Relaxed structures from a DFT study of the CsCl-type RuAl(110) / 7.9 Si atoms per nm² / CsCl-type RuAl(110) junction

They can include metastable forms and reference structures, such as a clean host or a free molecule. Learned potentials proposed many of the starting structures, and made any amorphous part.

One of the parted halves (25 Al and 25 Ru atoms), relaxed in r2SCAN with the first 20 atoms held:
50
Lattice="7.3069 0 0 2.4356 8.6113 0 0 0 35" pbc="T T F"
Ru 3.653 0 6.5
Al 6.089 0.861 6.5
Ru 1.218 1.722 6.5
Al 3.653 2.583 6.5
Ru 6.089 3.445 6.5
Al 1.218 4.306 6.5
Ru 3.653 5.167 6.5
Al 6.089 6.028 6.5
Ru 8.525 6.889 6.5
Al 3.653 7.75 6.5
Ru 0 0 8.609
Al 2.436 0.861 8.609
Ru 4.871 1.722 8.609
Al 7.307 2.583 8.609
Ru 2.436 3.445 8.609
Al 4.871 4.306 8.609
Ru 7.307 5.167 8.609
Al 2.436 6.028 8.609
Ru 4.871 6.889 8.609
Al 7.307 7.75 8.609
Al 6.087 0.858 10.7
Ru 1.216 1.719 10.711
Al 3.651 2.58 10.701
Ru 6.087 3.441 10.711
Al 8.522 4.303 10.701
Ru 3.651 5.164 10.711
Al 6.087 6.025 10.701
Ru 8.522 6.886 10.711
Al 3.651 7.747 10.701
Ru 6.087 8.608 10.712
Al 2.431 0.855 12.821
Ru 4.867 1.716 12.793
Al 7.302 2.577 12.821
Ru 2.431 3.438 12.793
Al 4.867 4.299 12.821
Ru 7.302 5.16 12.794
Al 2.431 6.022 12.821
Ru 4.867 6.883 12.793
Al 7.303 7.744 12.821
Ru 9.738 8.605 12.793
Al 6.083 0.852 14.88
Ru 1.211 1.713 14.913
Al 3.647 2.574 14.879
Ru 6.082 3.436 14.912
Al 8.519 4.296 14.88
Ru 3.648 5.158 14.912
Al 6.083 6.019 14.88
Ru 8.519 6.88 14.913
Al 3.647 7.741 14.879
Ru 6.082 8.602 14.912

One of the parted halves (27 Al, 27 Ru and 5 Si atoms), relaxed in r2SCAN with the first 20 atoms held:
59
Lattice="7.3069 0 0 2.4356 8.6113 0 0 0 35" pbc="T T F"
Ru 0.002 0.003 25.372
Al 2.438 0.864 25.372
Ru 4.874 1.725 25.372
Al 7.309 2.586 25.372
Ru 2.438 3.447 25.372
Al 4.874 4.308 25.372
Ru 7.309 5.169 25.372
Al 2.438 6.03 25.372
Ru 4.874 6.892 25.372
Al 7.309 7.753 25.372
Ru 3.656 0.003 27.481
Al 6.091 0.864 27.481
Ru 1.22 1.725 27.481
Al 3.656 2.586 27.481
Ru 6.091 3.447 27.481
Al 1.22 4.308 27.481
Ru 3.656 5.169 27.481
Al 6.091 6.03 27.481
Ru 8.527 6.892 27.481
Al 3.656 7.753 27.481
Al 7.335 0.148 16.885
Al 4.849 6.746 16.885
Si 2.705 0.939 17.041
Ru 5.097 1.582 16.955
Ru 7.087 5.311 16.955
Si 2.169 5.957 17.041
Si 7.31 7.752 17.048
Si 7.244 2.851 17.089
Si 4.941 4.041 17.087
Ru 1.206 1.675 18.788
Ru 3.671 5.22 18.785
Al 3.655 2.577 19.018
Al 1.221 4.317 19.017
Ru 8.537 6.933 18.982
Ru 6.081 8.573 18.981
Ru 6.091 3.447 19.066
Al 6.047 0.887 19.195
Al 6.137 6.006 19.195
Al 3.655 7.752 19.214
Ru 2.438 3.447 21.073
Ru 7.303 0.007 21.171
Al 2.427 0.874 21.159
Ru 4.848 1.741 21.173
Al 7.327 2.568 21.179
Al 4.857 4.326 21.179
Ru 7.335 5.153 21.173
Al 2.449 6.02 21.159
Ru 4.88 6.887 21.171
Al 7.309 7.753 21.203
Ru 3.652 0.008 23.284
Al 6.089 0.867 23.278
Ru 1.226 1.728 23.273
Al 3.643 2.597 23.265
Ru 6.091 3.447 23.277
Al 1.233 4.297 23.265
Ru 3.65 5.165 23.273
Al 6.093 6.027 23.277
Ru 8.531 6.886 23.284
Al 3.656 7.752 23.276

One of the parted halves (27 Al, 27 Ru and 5 Si atoms), relaxed in r2SCAN with the first 20 atoms held:
59
Lattice="7.3069 0 0 2.4356 8.6113 0 0 0 35" pbc="T T F"
Ru 3.653 0 6.5
Al 6.089 0.861 6.5
Ru 1.218 1.722 6.5
Al 3.653 2.583 6.5
Ru 6.089 3.445 6.5
Al 1.218 4.306 6.5
Ru 3.653 5.167 6.5
Al 6.089 6.028 6.5
Ru 8.525 6.889 6.5
Al 3.653 7.75 6.5
Ru 0 0 8.609
Al 2.436 0.861 8.609
Ru 4.871 1.722 8.609
Al 7.307 2.583 8.609
Ru 2.436 3.445 8.609
Al 4.871 4.306 8.609
Ru 7.307 5.167 8.609
Al 2.436 6.028 8.609
Ru 4.871 6.889 8.609
Al 7.307 7.75 8.609
Ru 3.65 0.006 10.697
Al 6.087 0.865 10.704
Ru 1.223 1.726 10.708
Al 3.64 2.594 10.716
Ru 6.089 3.445 10.705
Al 1.231 4.295 10.716
Ru 3.648 5.163 10.708
Al 6.092 6.025 10.704
Ru 8.529 6.883 10.697
Al 3.654 7.75 10.705
Ru 7.301 0.005 12.81
Al 2.425 0.872 12.822
Ru 4.846 1.74 12.808
Al 7.324 2.566 12.803
Al 4.854 4.324 12.802
Ru 7.333 5.15 12.808
Al 2.447 6.018 12.821
Ru 4.878 6.885 12.81
Al 7.307 7.751 12.778
Ru 2.436 3.445 12.909
Al 6.044 0.885 14.786
Al 6.135 6.004 14.786
Al 3.654 7.751 14.767
Ru 6.089 3.445 14.916
Al 3.652 2.574 14.965
Al 8.526 4.314 14.965
Ru 8.535 6.93 15
Ru 6.079 8.57 15
Ru 1.203 1.672 15.195
Ru 3.669 5.218 15.193
Si 2.704 0.935 16.942
Si 7.239 2.849 16.894
Si 4.937 4.039 16.893
Si 2.169 5.953 16.94
Si 7.307 7.749 16.933
Ru 5.094 1.58 17.025
Ru 7.084 5.309 17.025
Al 7.331 0.144 17.096
Al 4.847 6.745 17.096

One of the parted halves (25 Al and 25 Ru atoms), relaxed in r2SCAN with the first 20 atoms held:
50
Lattice="7.3069 0 0 2.4356 8.6113 0 0 0 35" pbc="T T F"
Ru 0.002 0.003 25.372
Al 2.438 0.864 25.372
Ru 4.874 1.725 25.372
Al 7.309 2.586 25.372
Ru 2.438 3.447 25.372
Al 4.874 4.308 25.372
Ru 7.309 5.169 25.372
Al 2.438 6.03 25.372
Ru 4.874 6.892 25.372
Al 7.309 7.753 25.372
Ru 3.656 0.003 27.481
Al 6.091 0.864 27.481
Ru 1.22 1.725 27.481
Al 3.656 2.586 27.481
Ru 6.091 3.447 27.481
Al 1.22 4.308 27.481
Ru 3.656 5.169 27.481
Al 6.091 6.03 27.481
Ru 8.527 6.892 27.481
Al 3.656 7.753 27.481
Ru 3.655 0.003 19.068
Al 6.092 0.863 19.101
Ru 1.221 1.725 19.068
Al 3.656 2.586 19.101
Ru 6.092 3.447 19.068
Al 1.22 4.308 19.102
Ru 3.656 5.17 19.068
Al 6.092 6.031 19.101
Ru 8.528 6.891 19.068
Al 3.656 7.753 19.101
Ru 0.003 0.004 21.187
Al 2.439 0.864 21.16
Ru 4.874 1.726 21.187
Al 7.31 2.587 21.16
Ru 2.439 3.448 21.187
Al 4.875 4.309 21.159
Ru 7.31 5.17 21.187
Al 2.439 6.031 21.16
Ru 4.875 6.892 21.187
Al 7.31 7.754 21.159
Ru 3.656 0.002 23.269
Al 6.092 0.863 23.28
Ru 1.22 1.725 23.269
Al 3.656 2.586 23.28
Ru 6.091 3.447 23.269
Al 1.22 4.308 23.28
Ru 3.656 5.169 23.269
Al 6.091 6.03 23.279
Ru 8.527 6.892 23.269
Al 3.656 7.752 23.28
